Relaxed point defects in Hf3ZrO8 (P-1)

Each is one defect in a periodic cell, named by the atoms that it adds and removes. Nearby atoms may have rearranged, and its site needn't be the most stable one. Unless it was free, the lattice is the bulk crystal's, which may come from another functional.

One interstitial Cu atom (CuHf24O64Zr8), relaxed in r2SCAN with the lattice free:
97
Lattice="-1.8239 -10.4893 -0.0167 -9.3765 5.2433 0.0046 -23.9227 10.4592 -10.3899" pbc="T T T"
Hf -31.329 4.119 -10.184
Hf -26.153 4.117 -10.178
Hf -30.405 9.353 -10.169
Hf -25.259 9.358 -10.193
O -32.05 6.012 -9.557
O -26.912 6.014 -9.514
O -26.021 11.236 -9.533
O -31.144 11.254 -9.509
O -25.057 2.461 -9.17
O -29.743 5.102 -9.077
O -24.6 5.095 -9.064
O -29.259 7.712 -9.148
O -24.126 7.704 -9.142
O -28.825 10.34 -9.066
O -23.68 10.34 -9.092
O -28.374 12.952 -9.137
O -27.373 3.377 -8.718
O -22.21 3.365 -8.697
O -26.427 8.622 -8.684
O -21.304 8.636 -8.686
Hf -26.638 1.48 -8.053
Hf -21.481 1.493 -8.047
Hf -25.696 6.72 -8.025
Hf -20.561 6.749 -8.029
Zr -19.701 -1.552 -7.601
Zr -23.966 3.613 -7.564
Zr -18.763 3.682 -7.595
Zr -23.031 8.931 -7.59
O -23.247 1.678 -7.032
O -17.176 7.005 -6.963
O -18.035 1.77 -6.93
O -22.264 7.057 -6.917
O -24.191 10.524 -6.564
O -20.831 0.108 -6.541
O -25.698 2.62 -6.514
O -20.361 2.714 -6.468
O -25.032 5.327 -6.521
O -19.875 5.363 -6.531
O -24.612 7.926 -6.459
O -19.475 7.972 -6.458
O -22.557 4.519 -6.205
O -18.501 -0.83 -6.101
O -17.599 4.398 -6.063
O -21.832 9.641 -6.069
Hf -15.068 -4.225 -5.467
Hf -19.234 1.066 -5.436
Hf -14.075 1.102 -5.442
Hf -18.306 6.343 -5.428
Hf -16.768 -1.133 -5.024
Hf -15.873 4.114 -4.993
Hf -20.863 4.194 -5.003
Hf -20.101 9.392 -4.986
Cu -14.025 -1.931 -4.946
O -16.596 6.029 -4.353
O -13.3 -4.432 -4.35
O -17.501 0.774 -4.347
O -12.343 0.801 -4.339
O -10.476 -2.736 -3.959
O -14.719 2.484 -3.953
O -9.578 2.514 -3.954
O -10.958 -5.366 -3.888
O -15.668 -2.768 -3.906
O -15.155 -0.153 -3.857
O -9.992 -0.112 -3.86
O -14.292 5.086 -3.88
O -17.976 -1.83 -3.504
O -17.05 3.415 -3.478
O -11.911 3.435 -3.481
O -12.774 -1.762 -3.444
Zr -12.076 -3.737 -2.835
Zr -16.321 1.504 -2.837
Zr -11.169 1.53 -2.822
Zr -15.429 6.74 -2.824
Hf -9.384 -1.543 -2.372
Hf -13.636 3.702 -2.383
Hf -8.48 3.704 -2.391
Hf -14.559 -1.523 -2.285
O -13.804 -3.417 -1.725
O -8.666 -3.438 -1.741
O -12.896 1.812 -1.724
O -7.764 1.808 -1.723
O -11.433 -5.14 -1.361
O -6.75 -7.752 -1.256
O -6.284 -5.141 -1.333
O -10.974 -2.508 -1.278
O -5.833 -2.511 -1.267
O -10.515 0.102 -1.337
O -5.372 0.099 -1.34
O -10.062 2.737 -1.263
O -9.112 -6.059 -0.91
O -3.96 -6.044 -0.871
O -8.194 -0.815 -0.885
O -3.055 -0.817 -0.9
Hf -9.854 -4.164 -0.238
Hf -4.702 -4.146 -0.219
Hf -8.943 1.078 -0.214
Hf -3.806 1.074 -0.221

Nb in place of one Hf atom (Hf23NbO64Zr8, charge -1, atomic moments summing to 1.8 μB), loosely relaxed in r2SCAN:
96
Lattice="1.7794 10.4583 -0.0022 -9.3587 5.2644 0.0025 -0.8717 -5.2199 10.3862" pbc="T T T"
Hf -0.439 4.143 0.223
Hf -5.567 4.167 0.213
Hf -4.669 9.399 0.209
Hf 0.447 9.376 0.218
O -2.086 0.797 0.893
O -1.196 6.025 0.894
O -6.306 6.054 0.864
O -5.426 11.28 0.889
O -8.684 7.746 1.245
O -3.543 7.737 1.239
O -4.447 2.5 1.253
O -4.002 5.131 1.321
O -9.119 5.154 1.315
O -8.238 10.376 1.335
O -3.111 10.366 1.323
O -7.791 12.976 1.26
O -6.743 3.433 1.702
O -1.628 3.404 1.697
O -0.726 8.631 1.706
O -5.841 8.669 1.689
Hf -0.876 1.522 2.391
Hf 0.009 6.746 2.38
Hf -5.131 6.784 2.371
Hf -4.236 12.013 2.373
Zr -8.471 3.75 2.825
Zr -3.339 3.723 2.816
Zr -7.559 8.937 2.84
Zr -2.449 8.952 2.814
O -6.806 7.08 3.42
O -2.612 1.808 3.475
O -1.704 7.035 3.477
O -5.94 12.294 3.478
O -0.343 0.063 3.835
O 0.139 2.737 3.91
O -4.934 2.755 3.939
O 0.656 5.345 3.871
O -4.468 5.38 3.86
O 1.077 7.929 3.942
O -4.027 7.98 3.937
O -3.588 10.611 3.858
O -2.143 4.447 4.316
O -7.273 4.451 4.308
O -6.36 9.71 4.318
O -1.28 9.66 4.331
Hf -3.787 1.106 4.973
Nb -8.069 6.338 4.976
Hf -2.893 6.333 4.973
Hf -7.127 11.585 4.972
Hf -1.319 -1.075 5.405
Hf -0.422 4.146 5.41
Hf -5.567 4.189 5.41
Hf -4.664 9.397 5.413
O -7.192 0.835 6.065
O -2.098 0.797 6.073
O -1.183 6.033 6.068
O -6.285 6.059 6.083
O -9.535 2.549 6.448
O -4.418 2.531 6.443
O -3.514 7.758 6.444
O -4.874 -0.101 6.525
O -3.968 5.124 6.519
O -8.65 7.844 6.508
O -8.204 10.398 6.523
O -9.138 5.129 6.568
O -2.517 -1.795 6.904
O -1.641 3.435 6.881
O -6.75 3.464 6.903
O -5.843 8.705 6.916
Zr -0.857 1.537 7.543
Zr -6 1.557 7.567
Zr -5.118 6.781 7.56
Zr 0.016 6.768 7.562
Hf -4.213 -1.5 8.011
Hf -3.323 3.726 8.008
Hf -8.454 3.756 8.018
Hf -7.568 8.979 8.007
O -7.72 1.87 8.677
O -2.589 1.853 8.68
O -6.828 7.106 8.694
O -1.702 7.079 8.682
O -0.659 -2.469 9.132
O -5.325 0.147 9.057
O -0.205 0.131 9.076
O -4.892 2.777 9.128
O 0.229 2.761 9.15
O -4.435 5.375 9.059
O 0.68 5.356 9.056
O -3.993 8.01 9.137
O -3.012 -0.769 9.493
O -7.245 4.483 9.493
O -2.124 4.46 9.491
O -6.358 9.712 9.496
Hf -8.892 1.131 10.171
Hf -3.762 1.115 10.166
Hf -2.878 6.345 10.171
Hf -8.008 6.364 10.176

Nb in place of one Hf atom (Hf23NbO64Zr8, atomic moments summing to 0.9 μB), relaxed in r2SCAN:
96
Lattice="1.7794 10.4583 -0.0022 -9.3587 5.2644 0.0025 -0.8717 -5.2199 10.3862" pbc="T T T"
Hf -0.446 4.146 0.21
Hf -5.566 4.165 0.216
Hf -4.676 9.394 0.212
Hf 0.444 9.375 0.207
O -2.09 0.798 0.89
O -6.327 6.044 0.902
O -1.199 6.028 0.888
O -5.436 11.271 0.898
O -3.559 7.73 1.248
O -8.685 7.751 1.25
O -4.449 2.503 1.253
O -4.006 5.138 1.328
O -9.135 5.153 1.326
O -8.245 10.384 1.322
O -3.117 10.363 1.322
O -7.794 12.979 1.25
O -6.743 3.429 1.711
O -1.623 3.409 1.703
O -0.734 8.637 1.698
O -5.855 8.652 1.705
Hf -0.893 1.531 2.37
Hf -5.116 6.775 2.367
Hf -0.005 6.76 2.371
Hf -4.235 12.005 2.373
Zr -8.473 3.738 2.807
Zr -3.343 3.725 2.818
Zr -7.577 8.982 2.809
Zr -2.451 8.956 2.813
O -2.599 1.816 3.48
O -1.709 7.044 3.479
O -6.85 7.068 3.473
O -5.939 12.297 3.485
O -0.25 0.113 3.856
O 0.191 2.734 3.927
O -4.934 2.753 3.943
O -4.483 5.381 3.866
O 0.651 5.36 3.859
O -4.042 7.977 3.936
O 1.08 7.953 3.934
O -3.584 10.608 3.861
O -7.291 4.466 4.336
O -2.144 4.45 4.315
O -6.376 9.699 4.314
O -1.257 9.675 4.314
Hf -3.785 1.106 4.974
Nb -8.018 6.347 4.955
Hf -2.895 6.337 4.973
Hf -7.128 11.585 4.974
Hf -1.322 -1.079 5.41
Hf -5.558 4.171 5.42
Hf -0.428 4.152 5.407
Hf -4.668 9.399 5.41
O -7.199 0.828 6.07
O -2.082 0.8 6.068
O -6.335 6.047 6.108
O -1.186 6.036 6.065
O -9.537 2.543 6.448
O -4.412 2.529 6.445
O -3.519 7.757 6.443
O -4.871 -0.101 6.523
O -9.111 5.131 6.532
O -3.987 5.128 6.52
O -8.606 7.789 6.461
O -8.215 10.379 6.523
O -2.513 -1.791 6.9
O -1.615 3.434 6.887
O -6.747 3.454 6.902
O -5.846 8.693 6.909
Zr -0.857 1.531 7.544
Zr -5.999 1.551 7.571
Zr -5.112 6.784 7.576
Zr 0.013 6.763 7.566
Hf -4.215 -1.5 8.01
Hf -8.448 3.748 8.016
Hf -3.32 3.724 8.009
Hf -7.556 8.981 8.014
O -7.715 1.87 8.688
O -2.584 1.85 8.673
O -6.818 7.111 8.702
O -1.705 7.081 8.68
O -0.658 -2.471 9.131
O -5.331 0.144 9.064
O -0.205 0.126 9.058
O -4.885 2.776 9.13
O 0.234 2.76 9.129
O -4.44 5.37 9.062
O 0.683 5.357 9.061
O -4.001 8.006 9.135
O -3.017 -0.767 9.491
O -7.247 4.482 9.493
O -2.123 4.463 9.485
O -6.356 9.715 9.497
Hf -8.895 1.134 10.174
Hf -3.763 1.117 10.161
Hf -2.883 6.343 10.169
Hf -8.006 6.363 10.169

Nb in place of one Hf atom (Hf23NbO64Zr8, charge -3), loosely relaxed in r2SCAN:
96
Lattice="1.7794 10.4583 -0.0022 -9.3587 5.2644 0.0025 -0.8717 -5.2199 10.3862" pbc="T T T"
Hf -0.421 4.114 0.193
Hf -5.578 4.179 0.206
Hf 0.472 9.348 0.209
Hf -4.676 9.405 0.204
O -2.121 0.778 0.943
O -1.191 6.008 0.878
O -6.293 6.06 0.891
O -5.428 11.294 0.885
O -8.678 7.738 1.227
O -3.542 7.726 1.249
O -4.44 2.489 1.25
O -3.979 5.135 1.339
O -8.233 10.369 1.297
O -3.128 10.351 1.33
O -7.777 12.965 1.289
O -9.123 5.149 1.372
O -6.717 3.444 1.741
O -1.618 3.398 1.692
O -0.739 8.621 1.727
O -5.844 8.656 1.691
Hf -0.877 1.519 2.363
Hf -0.009 6.748 2.363
Hf -5.116 6.775 2.363
Hf -4.222 12.008 2.37
Zr -8.453 3.744 2.823
Zr -3.326 3.722 2.825
Zr -2.451 8.948 2.822
Zr -7.583 8.971 2.801
O -2.586 1.811 3.493
O -1.712 7.028 3.482
O -6.821 7.06 3.473
O -5.92 12.299 3.459
O 0.65 5.357 3.805
O -0.245 0.131 3.879
O 0.206 2.737 3.909
O -4.921 2.755 3.941
O -4.479 5.381 3.863
O -4.032 7.981 3.946
O 1.081 7.956 3.942
O -3.561 10.615 3.856
O -2.148 4.441 4.322
O -7.267 4.467 4.333
O -6.355 9.705 4.267
O -1.248 9.658 4.322
Hf -3.769 1.094 4.984
Hf -2.89 6.317 4.993
Hf -8.031 6.373 4.966
Hf -7.135 11.599 4.959
Hf -1.315 -1.09 5.439
Hf -5.551 4.18 5.416
Hf -4.69 9.399 5.433
Hf -0.396 4.167 5.481
O -7.163 0.854 6.031
O -2.086 0.766 6.076
O -1.204 6.012 6.077
O -6.319 6.069 6.062
O -8.123 10.441 6.339
O -4.426 2.519 6.437
O -8.647 7.788 6.377
O -4.851 -0.12 6.519
O -9.459 2.584 6.45
O -3.996 5.134 6.529
O -9.086 5.162 6.525
O -3.525 7.754 6.451
O -2.491 -1.841 6.897
O -1.705 3.384 6.864
O -6.718 3.482 6.911
O -5.863 8.723 6.905
Zr -5.992 1.545 7.566
Zr -0.842 1.568 7.571
Zr 0.103 6.662 7.582
Zr -5.166 6.841 7.586
Hf -4.19 -1.54 8.004
Hf -3.332 3.72 8.012
Hf -8.438 3.752 8.007
Nb -7.729 9.057 8.023
O -2.644 1.814 8.648
O -7.637 1.921 8.71
O -6.894 7.129 8.676
O -1.701 7.06 8.689
O -0.628 -2.488 9.11
O -5.309 0.135 9.062
O -0.21 0.078 9.054
O -4.897 2.781 9.138
O -4.464 5.39 9.066
O -4 8.007 9.134
O 0.029 2.646 9.186
O 0.508 5.387 9.237
O -3.006 -0.793 9.492
O -2.163 4.436 9.514
O -7.235 4.51 9.487
O -6.352 9.703 9.566
Hf -8.891 1.073 10.09
Hf -3.765 1.103 10.16
Hf -2.868 6.331 10.16
Hf -8.022 6.379 10.158

Nb in place of one Hf atom (Hf23NbO64Zr8, charge -2, atomic moments summing to 1 μB), loosely relaxed in r2SCAN:
96
Lattice="1.7794 10.4583 -0.0022 -9.3587 5.2644 0.0025 -0.8717 -5.2199 10.3862" pbc="T T T"
Hf -0.433 4.125 0.198
Hf -5.572 4.168 0.212
Hf -4.669 9.396 0.207
Hf 0.475 9.364 0.194
O -2.085 0.801 0.889
O -1.188 6.019 0.877
O -6.297 6.065 0.889
O -5.422 11.285 0.885
O -4.437 2.487 1.25
O -8.664 7.744 1.235
O -3.539 7.73 1.248
O -3.985 5.138 1.329
O -9.12 5.15 1.335
O -8.239 10.372 1.314
O -3.114 10.357 1.324
O -7.779 12.965 1.278
O -6.718 3.439 1.741
O -1.609 3.407 1.703
O -0.722 8.637 1.709
O -5.834 8.661 1.71
Hf -0.88 1.524 2.361
Hf -5.107 6.775 2.37
Hf -0.002 6.755 2.365
Hf -4.224 12.005 2.376
Zr -8.458 3.735 2.821
Zr -3.341 3.716 2.812
Zr -7.574 8.967 2.805
Zr -2.441 8.954 2.814
O -2.594 1.801 3.469
O -1.709 7.034 3.474
O -6.826 7.052 3.464
O -5.938 12.282 3.468
O 0.652 5.359 3.835
O -0.241 0.128 3.861
O -4.929 2.743 3.944
O 0.2 2.735 3.905
O -4.475 5.376 3.86
O 1.077 7.949 3.942
O -4.03 7.977 3.933
O -3.569 10.606 3.855
O -2.146 4.437 4.316
O -7.267 4.452 4.332
O -6.379 9.69 4.309
O -1.248 9.663 4.321
Hf -3.769 1.1 4.976
Hf -2.899 6.325 4.977
Hf -8.017 6.353 4.962
Hf -7.139 11.585 4.979
Hf -1.312 -1.077 5.419
Hf -5.552 4.171 5.414
Hf -0.417 4.153 5.415
Hf -4.674 9.391 5.418
O -7.179 0.838 6.044
O -2.071 0.797 6.056
O -1.205 6.027 6.066
O -6.312 6.057 6.056
O -4.417 2.52 6.441
O -8.659 7.782 6.365
O -3.49 7.766 6.437
O -8.211 10.434 6.449
O -4.857 -0.106 6.517
O -9.5 2.567 6.453
O -9.09 5.147 6.524
O -3.981 5.124 6.521
O -2.495 -1.798 6.906
O -1.628 3.438 6.896
O -6.729 3.464 6.913
O -5.819 8.699 6.904
Zr -5.994 1.542 7.565
Zr -0.837 1.551 7.574
Zr 0.035 6.743 7.557
Zr -5.118 6.808 7.569
Hf -4.21 -1.514 8.005
Hf -8.443 3.748 8.011
Hf -3.323 3.724 8.012
Nb -7.631 8.937 8.014
O -2.632 1.829 8.645
O -7.702 1.87 8.678
O -6.863 7.058 8.673
O -1.709 7.065 8.666
O -0.644 -2.492 9.118
O -5.312 0.14 9.06
O -0.211 0.076 9.057
O -4.906 2.773 9.131
O -4.449 5.369 9.064
O 0.628 5.362 9.092
O -3.993 8.006 9.139
O 0.074 2.657 9.192
O -3.012 -0.788 9.495
O -2.133 4.45 9.497
O -7.247 4.467 9.506
O -6.341 9.713 9.56
Hf -8.878 1.098 10.153
Hf -3.761 1.11 10.16
Hf -2.874 6.333 10.161
Hf -8.019 6.353 10.171

Nb in place of one Hf atom (Hf47NbO128Zr16, charge +1), relaxed in r2SCAN:
192
Lattice="-8.469 10.4936 0.0014 -10.2303 0.0445 10.3886 10.2664 -0.026 10.3815" pbc="T T T"
O -4.009 5.133 1.324
O -8.247 10.378 1.328
O -1.618 3.409 1.708
O -5.855 8.655 1.711
Hf -0.893 1.526 2.375
Hf -5.127 6.773 2.376
Zr -3.337 3.725 2.815
Zr -7.575 8.969 2.819
O -2.603 1.812 3.48
O -6.834 7.057 3.483
O -0.236 0.13 3.868
O -4.942 2.74 3.931
O 0.197 2.725 3.946
O -4.472 5.374 3.864
O -9.166 7.992 3.943
O -4.041 7.975 3.943
O -2.146 4.443 4.325
O -7.268 4.462 4.322
O -11.508 9.709 4.324
O -6.382 9.691 4.334
Hf -3.789 1.106 4.974
Hf 1.342 1.089 4.975
Hf -2.895 6.336 4.974
Hf -8.019 6.356 4.979
Hf -5.553 4.169 5.414
Hf -0.431 4.155 5.405
Hf -9.794 9.415 5.41
Hf -4.666 9.397 5.413
O -2.073 0.816 6.06
O 3.048 0.793 6.089
O -1.18 6.042 6.062
O -6.305 6.06 6.068
O -4.408 2.532 6.445
O -3.525 7.76 6.449
O 0.72 2.513 6.457
O -9.102 5.147 6.524
O -3.977 5.128 6.526
O 1.151 5.111 6.525
O -8.641 7.78 6.451
O -13.337 10.392 6.525
O -8.223 10.376 6.54
O -3.083 10.363 6.525
O -1.611 3.447 6.911
O 3.5 3.404 6.919
O -6.74 3.464 6.907
O -10.975 8.71 6.906
O -5.851 8.698 6.92
O -0.731 8.677 6.907
Zr -0.887 1.543 7.553
Zr 4.284 1.506 7.554
Zr -6.001 1.551 7.571
Zr -10.238 6.798 7.572
Zr -5.109 6.778 7.571
Zr 0.011 6.768 7.567
Hf -8.447 3.749 8.014
Hf -3.329 3.73 8.013
Hf 1.792 3.736 7.997
Hf -12.683 8.994 8.014
Hf -7.563 8.968 7.998
Hf -2.436 8.957 8.012
O 2.51 1.802 8.724
O -7.72 1.866 8.68
O -2.585 1.852 8.684
O -11.953 7.114 8.684
O -6.823 7.111 8.691
O -1.712 7.079 8.678
O -5.327 0.141 9.064
O 4.895 0.108 9.059
O -0.165 0.167 9.087
O 0.257 2.744 9.144
O 5.347 2.734 9.126
O -10.015 2.793 9.135
O -4.888 2.772 9.135
O 0.677 5.346 9.053
O -9.563 5.396 9.066
O -4.44 5.37 9.061
O -14.249 8.038 9.137
O -9.122 8.042 9.132
O -4.012 8.007 9.139
O 1.118 7.983 9.133
O 2.99 4.43 9.488
O -12.377 4.493 9.501
O -7.249 4.48 9.498
O -2.123 4.46 9.493
O -16.613 9.739 9.501
O -11.472 9.728 9.491
O -6.385 9.734 9.517
O -1.253 9.688 9.501
Nb 1.364 1.114 10.147
Hf -8.896 1.13 10.175
Hf -3.771 1.111 10.173
Hf 6.475 1.08 10.168
Hf -2.885 6.342 10.172
Hf 2.24 6.322 10.171
Hf -13.128 6.379 10.178
Hf -8.003 6.361 10.178
Hf 4.699 4.139 10.593
Hf -10.672 4.19 10.603
Hf -5.549 4.17 10.602
Hf -0.433 4.167 10.596
Hf -14.91 9.435 10.603
Hf -9.79 9.411 10.614
Hf -4.655 9.386 10.596
Hf 0.46 9.381 10.598
O 2.994 0.812 11.247
O -7.192 0.826 11.279
O -2.063 0.8 11.28
O 8.169 0.771 11.275
O -1.179 6.035 11.272
O 3.94 6.015 11.273
O -11.426 6.073 11.279
O -6.298 6.056 11.278
O 0.728 2.442 11.59
O -9.555 2.526 11.644
O -4.422 2.509 11.639
O 5.814 2.476 11.633
O -3.54 7.743 11.632
O 1.58 7.716 11.637
O -13.79 7.774 11.644
O -8.665 7.758 11.641
O -3.981 5.141 11.711
O 1.13 5.107 11.71
O -9.11 5.16 11.715
O -13.344 10.408 11.713
O -8.202 10.39 11.693
O -3.148 10.384 11.705
O -6.722 3.435 12.097
O -1.567 3.41 12.095
O 3.52 3.398 12.087
O -0.72 8.647 12.09
O -10.958 8.681 12.096
O -5.831 8.672 12.087
Hf -0.87 1.524 12.759
Hf 4.255 1.534 12.769
Hf -5.994 1.553 12.762
Hf -10.231 6.797 12.765
Hf -5.102 6.781 12.762
Hf 0.015 6.766 12.762
Zr -8.444 3.747 13.205
Zr -3.316 3.731 13.2
Zr 1.814 3.722 13.212
Zr -12.685 8.995 13.204
Zr -7.551 8.975 13.202
Zr -2.437 8.962 13.201
O -7.7 1.836 13.875
O -2.571 1.815 13.855
O 2.545 1.799 13.853
O -11.94 7.084 13.868
O -6.809 7.068 13.865
O -1.693 7.052 13.863
O -0.221 0.132 14.238
O 4.901 0.125 14.242
O -4.455 5.38 14.249
O 0.674 5.368 14.248
O -5.346 0.154 14.255
O 0.222 2.735 14.306
O -4.9 2.755 14.327
O -9.577 5.401 14.253
O -9.141 8 14.326
O -4.021 7.984 14.324
O -7.252 4.468 14.715
O -2.124 4.452 14.702
O -11.485 9.716 14.707
O -6.361 9.699 14.706
Hf -3.757 1.112 15.351
Hf 1.358 1.093 15.358
Hf -2.877 6.343 15.361
Hf -7.997 6.363 15.36
Hf -5.541 4.175 15.8
Hf -0.412 4.158 15.793
Hf -9.772 9.422 15.798
Hf -4.649 9.405 15.798
O -2.049 0.822 16.444
O 3.072 0.806 16.442
O -1.162 6.049 16.447
O -6.291 6.06 16.456
O -4.395 2.53 16.832
O 0.73 2.52 16.823
O -8.632 7.785 16.832
O -3.505 7.766 16.831
O -3.962 5.133 16.908
O -8.193 10.384 16.906
O -1.6 3.456 17.29
O -5.836 8.699 17.292
Zr -0.857 1.544 17.954
Zr -5.093 6.789 17.958
Hf -3.303 3.741 18.399
Hf -7.543 8.985 18.399
O -2.584 1.855 19.062
O -6.817 7.101 19.067
O -0.195 0.132 19.447
O -4.425 5.378 19.449

Nb in place of one Hf atom (Hf23NbO64Zr8, charge +1), loosely relaxed in HSE06:
96
Lattice="1.7794 10.4583 -0.0022 -9.3587 5.2644 0.0025 -0.8717 -5.2199 10.3862" pbc="T T T"
Hf -0.45 4.136 0.226
Hf -5.571 4.168 0.211
Hf -4.677 9.379 0.209
Hf 0.431 9.39 0.208
O -2.099 0.79 0.896
O -6.328 6.036 0.897
O -1.196 6.009 0.895
O -5.507 11.294 0.858
O -4.457 2.502 1.249
O -3.559 7.733 1.247
O -7.767 12.92 1.199
O -9.146 5.13 1.328
O -4.011 5.132 1.325
O -8.69 7.739 1.256
O -8.223 10.377 1.303
O -3.172 10.372 1.319
O -6.75 3.416 1.7
O -1.625 3.398 1.702
O -0.709 8.624 1.7
O -5.855 8.654 1.697
Hf -0.894 1.524 2.381
Hf -0.002 6.745 2.37
Hf -5.122 6.775 2.374
Hf -4.233 12.016 2.385
Zr -8.445 3.745 2.827
Zr -3.337 3.719 2.813
Zr -2.445 8.948 2.81
Zr -7.565 8.96 2.815
O -2.597 1.824 3.484
O -6.819 7.07 3.492
O -1.699 7.05 3.472
O -5.936 12.295 3.475
O 0.661 5.352 3.848
O -0.223 0.131 3.868
O -4.932 2.741 3.927
O 0.209 2.727 3.941
O -4.466 5.373 3.865
O -4.019 7.978 3.935
O 1.104 7.959 3.915
O -3.576 10.602 3.859
O -7.263 4.472 4.319
O -2.142 4.452 4.311
O -6.377 9.697 4.315
O -1.252 9.68 4.302
Hf -3.786 1.1 4.97
Hf -2.884 6.333 4.962
Hf -8.013 6.357 4.978
Hf -7.125 11.576 4.968
Hf -1.326 -1.078 5.4
Hf -5.555 4.169 5.413
Hf -0.436 4.152 5.402
Hf -4.675 9.395 5.411
O -7.206 0.814 6.079
O -2.079 0.801 6.066
O -6.318 6.041 6.099
O -1.18 6.034 6.062
O -9.544 2.545 6.441
O -4.425 2.527 6.443
O -3.537 7.748 6.444
O -4.881 -0.106 6.521
O -9.123 5.145 6.536
O -3.983 5.132 6.524
O -8.652 7.774 6.46
O -8.219 10.375 6.52
O -2.516 -1.795 6.893
O -1.619 3.435 6.902
O -6.747 3.451 6.907
O -5.867 8.656 6.912
Zr -6.004 1.549 7.569
Zr -0.894 1.543 7.55
Zr -5.083 6.773 7.554
Zr 0.004 6.773 7.561
Hf -4.21 -1.496 8.01
Hf -8.451 3.737 7.993
Hf -3.326 3.726 8.008
Hf -7.568 9 7.996
O -7.707 1.887 8.696
O -2.586 1.861 8.685
O -6.851 7.071 8.739
O -1.705 7.088 8.68
O -0.648 -2.454 9.125
O -5.322 0.143 9.06
O -0.154 0.174 9.087
O 0.264 2.74 9.144
O -4.892 2.778 9.133
O -4.453 5.374 9.059
O 0.681 5.356 9.051
O -4.004 8 9.125
O -2.999 -0.758 9.48
O -7.278 4.522 9.511
O -2.133 4.471 9.489
O -6.363 9.709 9.482
Nb -7.992 6.377 10.145
Hf -8.892 1.128 10.173
Hf -3.766 1.106 10.171
Hf -2.883 6.347 10.166

Nb in place of one Hf atom (Hf23NbO64Zr8, atomic moments summing to 0.9 μB), loosely relaxed in HSE06:
96
Lattice="1.7794 10.4583 -0.0022 -9.3587 5.2644 0.0025 -0.8717 -5.2199 10.3862" pbc="T T T"
Hf -0.443 4.148 0.213
Hf -5.572 4.163 0.214
Hf -4.683 9.4 0.222
Hf 0.448 9.371 0.211
O -2.091 0.787 0.89
O -6.326 6.037 0.893
O -1.205 6.016 0.89
O -5.45 11.26 0.917
O -4.452 2.499 1.251
O -4.015 5.132 1.324
O -9.138 5.15 1.324
O -8.689 7.746 1.25
O -3.565 7.732 1.251
O -8.249 10.37 1.327
O -3.125 10.358 1.323
O -7.765 12.979 1.253
O -6.743 3.422 1.706
O -1.628 3.398 1.699
O -5.861 8.643 1.7
O -0.729 8.622 1.69
Hf 0.013 6.753 2.349
Hf -0.891 1.529 2.368
Hf -5.127 6.774 2.371
Hf -4.242 12.006 2.371
Zr -8.459 3.736 2.812
Zr -3.336 3.718 2.81
Zr -2.44 8.945 2.81
Zr -7.57 8.969 2.812
O -2.592 1.822 3.483
O -1.694 7.05 3.475
O -6.825 7.071 3.487
O -5.93 12.308 3.498
O -0.227 0.13 3.858
O -4.916 2.749 3.939
O 0.208 2.732 3.934
O -4.462 5.378 3.862
O 0.665 5.36 3.856
O -4.021 7.979 3.934
O 1.098 7.96 3.932
O -3.572 10.605 3.86
O -7.263 4.474 4.315
O -2.142 4.451 4.311
O -6.373 9.703 4.31
O -1.25 9.682 4.307
Hf -3.782 1.106 4.972
Hf -2.886 6.334 4.964
Hf -8.015 6.351 4.972
Hf -7.125 11.582 4.97
Hf -1.324 -1.077 5.405
Hf -5.559 4.172 5.411
Hf -0.435 4.152 5.406
Hf -4.668 9.402 5.408
O -7.199 0.822 6.076
O -2.074 0.804 6.069
O -1.184 6.033 6.065
O -6.311 6.053 6.077
O -9.547 2.545 6.449
O -4.425 2.527 6.447
O -8.659 7.773 6.445
O -3.535 7.754 6.442
O -4.876 -0.102 6.522
O -9.113 5.146 6.521
O -3.987 5.13 6.523
O -8.222 10.374 6.521
O -2.513 -1.796 6.898
O -1.622 3.433 6.899
O -6.746 3.46 6.909
O -5.857 8.68 6.9
Zr -0.881 1.535 7.568
Zr -6.006 1.557 7.572
Zr -5.111 6.784 7.567
Zr 0.007 6.764 7.567
Hf -4.214 -1.5 8.012
Hf -8.461 3.742 8.004
Hf -3.325 3.729 8.012
Hf -7.56 8.981 8.007
O -7.715 1.879 8.685
O -2.594 1.854 8.678
O -6.838 7.109 8.683
O -1.705 7.081 8.676
O -0.658 -2.481 9.129
O -5.329 0.146 9.058
O -0.216 0.106 9.053
O 0.242 2.746 9.13
O -4.891 2.78 9.134
O 0.684 5.349 9.053
O -4.445 5.374 9.059
O -3.997 8.003 9.128
O -3.02 -0.766 9.49
O -7.281 4.49 9.511
O -2.126 4.465 9.489
O -6.36 9.715 9.487
Nb -8.001 6.348 10.143
Hf -8.895 1.128 10.17
Hf -3.77 1.11 10.169
Hf -2.881 6.339 10.168
